Relaxed point defects in ZrPt5Si (P4/mmm)

Each is one defect in a periodic cell, named by the atoms that it adds and removes. Nearby atoms may have rearranged, and its site needn't be the most stable one. Unless it was free, the lattice is the bulk crystal's, which may come from another functional.

One Zr vacancy (Pt40Si8Zr7), relaxed in r2SCAN:
55
Lattice="0 -8.0085 6.9452 -8.0085 0 6.9452 -16.017 -16.017 13.8904" pbc="T T T"
Si -1.99 -1.99 3.451
Pt -2.001 -4.003 4.922
Pt -4.003 -2.001 4.922
Zr -8.008 -8.008 6.945
Zr -3.97 -8.008 6.945
Pt -6.003 -6.003 6.945
Pt -1.974 -6.035 6.945
Zr -8.008 -3.97 6.945
Zr -4.004 -4.004 6.945
Pt -6.035 -1.974 6.945
Pt -8.008 -10.009 8.964
Pt -4.005 -10.01 8.969
Pt -10.009 -8.008 8.964
Pt -6.008 -8.008 8.964
Pt -8.008 -6.008 8.964
Pt -10.01 -4.005 8.969
Si -9.999 -9.999 10.439
Si -6.018 -9.999 10.439
Si -9.999 -6.018 10.439
Si -6.018 -6.018 10.439
Pt -10.01 -12.014 11.867
Pt -6.007 -12.014 11.867
Pt -12.014 -10.01 11.867
Pt -8.008 -9.987 11.884
Pt -9.987 -8.008 11.884
Pt -6.029 -8.008 11.884
Pt -12.014 -6.007 11.867
Pt -8.008 -6.029 11.884
Zr -12.047 -16.017 13.89
Pt -14.043 -14.043 13.89
Pt -10.014 -14.011 13.89
Zr -16.017 -12.047 13.89
Zr -12.013 -12.013 13.89
Pt -14.011 -10.014 13.89
Pt -9.982 -9.982 13.89
Pt -16.017 -17.996 15.897
Pt -12.012 -18.018 15.914
Pt -17.996 -16.017 15.897
Pt -14.038 -16.017 15.897
Pt -16.017 -14.038 15.897
Pt -12.012 -14.016 15.914
Pt -18.018 -12.012 15.914
Pt -14.016 -12.012 15.914
Si -14.027 -18.007 17.341
Si -18.007 -14.027 17.341
Si -14.027 -14.027 17.341
Pt -14.016 -20.02 18.812
Pt -16.017 -18.018 18.817
Pt -18.018 -16.017 18.817
Pt -14.016 -16.017 18.817
Pt -20.02 -14.016 18.812
Pt -16.017 -14.016 18.817
Pt -18.023 -18.023 20.836
Pt -20.022 -22.024 22.859
Pt -22.024 -20.022 22.859

One Pt vacancy (Pt39Si8Zr8), relaxed in r2SCAN:
55
Lattice="0 -8.0085 6.9452 -8.0085 0 6.9452 -16.017 -16.017 13.8904" pbc="T T T"
Si -2.002 -2.002 3.473
Pt -1.995 -4.007 4.926
Pt -4.007 -1.995 4.926
Pt -6.006 -6.006 6.945
Pt -8.005 -10.018 8.964
Pt -4.007 -10.018 8.964
Pt -10.018 -8.005 8.964
Pt -6.006 -8.008 8.958
Pt -8.008 -6.006 8.958
Pt -10.018 -4.007 8.964
Si -10.011 -10.011 10.418
Si -6.006 -10.011 10.418
Si -10.011 -6.006 10.418
Pt -10.018 -12.016 11.871
Pt -6.006 -12.013 11.878
Pt -12.016 -10.018 11.871
Pt -8.005 -10.004 11.871
Pt -10.004 -8.005 11.871
Pt -6.006 -7.991 11.881
Pt -12.013 -6.006 11.878
Pt -7.991 -6.006 11.881
Zr -15.973 -15.973 13.89
Zr -12.057 -15.973 13.89
Pt -10.031 -14.015 13.89
Zr -15.973 -12.057 13.89
Zr -12.057 -12.057 13.89
Zr -8.014 -12.007 13.89
Pt -14.015 -10.031 13.89
Pt -10.011 -10.011 13.89
Zr -12.007 -8.014 13.89
Pt -16.014 -18.012 15.91
Pt -12.016 -18.012 15.91
Pt -18.012 -16.014 15.91
Pt -14.015 -16 15.9
Pt -16 -14.015 15.9
Pt -12.03 -14.015 15.9
Pt -18.012 -12.016 15.91
Pt -14.015 -12.03 15.9
Si -14.015 -18.019 17.363
Si -18.019 -14.015 17.363
Si -14.015 -14.015 17.35
Pt -14.015 -20.038 18.826
Pt -16.014 -18.026 18.816
Pt -18.026 -16.014 18.816
Pt -14.015 -16.017 18.823
Pt -20.038 -14.015 18.826
Pt -16.017 -14.015 18.823
Pt -17.999 -22.023 20.836
Zr -20.016 -20.016 20.836
Pt -22.023 -17.999 20.836
Pt -18.019 -18.019 20.836
Zr -16.022 -16.022 20.836
Pt -20.021 -22.023 22.848
Pt -22.023 -20.021 22.848
Si -22.023 -22.023 24.321

One Si vacancy (Pt40Si7Zr8), relaxed in r2SCAN:
55
Lattice="0 -8.0085 6.9452 -8.0085 0 6.9452 -16.017 -16.017 13.8904" pbc="T T T"
Si -2.002 -2.002 3.473
Pt -2 -4.005 4.923
Pt -4.005 -2 4.923
Pt -6.006 -6.006 6.932
Pt -2.002 -6.006 6.945
Zr -4.019 -4.019 6.911
Pt -6.006 -2.002 6.945
Pt -8.008 -10.009 8.967
Pt -4.005 -10.009 8.967
Pt -10.009 -8.008 8.967
Pt -6.006 -8.016 8.97
Pt -8.016 -6.006 8.97
Pt -10.009 -4.005 8.967
Si -6.006 -10.065 10.418
Si -10.011 -10.011 10.418
Si -10.065 -6.006 10.418
Si -6.006 -6.006 10.418
Pt -10.012 -12.013 11.869
Pt -6.006 -12.044 11.861
Pt -12.013 -10.012 11.869
Pt -8.008 -10.009 11.869
Pt -10.009 -8.008 11.869
Pt -6.006 -8.016 11.866
Pt -12.044 -6.006 11.861
Pt -8.016 -6.006 11.866
Zr -16.002 -16.002 13.924
Zr -12.028 -16.002 13.924
Pt -14.015 -14.015 13.903
Pt -10.011 -14.015 13.89
Zr -16.002 -12.028 13.924
Zr -12.028 -12.028 13.924
Zr -7.994 -12.028 13.856
Pt -14.015 -10.011 13.89
Pt -10.011 -10.011 13.89
Zr -12.028 -7.994 13.856
Pt -16.016 -18.021 15.912
Pt -12.013 -18.021 15.912
Pt -18.021 -16.016 15.912
Pt -14.015 -15.986 15.919
Pt -15.986 -14.015 15.919
Pt -12.044 -14.015 15.919
Pt -18.021 -12.013 15.912
Pt -14.015 -12.044 15.919
Si -14.015 -17.965 17.363
Si -17.965 -14.015 17.363
Pt -14.015 -20.014 18.811
Pt -16.016 -18.021 18.814
Pt -18.021 -16.016 18.814
Pt -14.015 -15.986 18.807
Pt -20.014 -14.015 18.811
Pt -15.986 -14.015 18.807
Pt -18.019 -18.019 20.836
Zr -16.002 -16.002 20.802
Pt -20.014 -22.023 22.86
Pt -22.023 -20.014 22.86
